Relaxed crystal structures

Ca(N3)2 (Fddd), relaxed in PBE:
{"group": "Fddd", "origin": 1, "cell": {"a": 11.552, "b": 11.14, "c": 5.979}, "sites": [["Ca", "8a", 0, 0, 0], ["N", "16e", 0.6265, 0, 0], ["N", "32h", 0.1249, 0.066, 0.3458]]}

Ca3Be4(N3)2N4 (P4), relaxed in PBE:
{"group": "P4", "cell": {"a": 5.591, "c": 6.684}, "sites": [["Ca", "1a", 0, 0, 0.237], ["Ca", "1a", 0, 0, 0.7645], ["Ca", "1b", 0.5, 0.5, 0.2366], ["Be", "4d", 0.1339, 0.6201, -0.0002], ["N", "4d", 0.3253, 0.8375, 0.0163], ["N", "2c", 0, 0.5, 0.4951], ["N", "4d", 0.1365, 0.6606, 0.4941]]}

Ca3B2N8 (Cmmm), relaxed in PBE:
{"group": "Cmmm", "cell": {"a": 6.641, "b": 11.857, "c": 5.562}, "sites": [["Ca", "2b", 0.5, 0, 0], ["Ca", "4e", 0.25, 0.25, 0], ["B", "4j", 0, 0.3346, 0.5], ["N", "8n", 0, 0.3345, 0.2575], ["N", "4g", 0.0845, 0, 0], ["N", "4j", 0, 0.0466, 0.5]]}
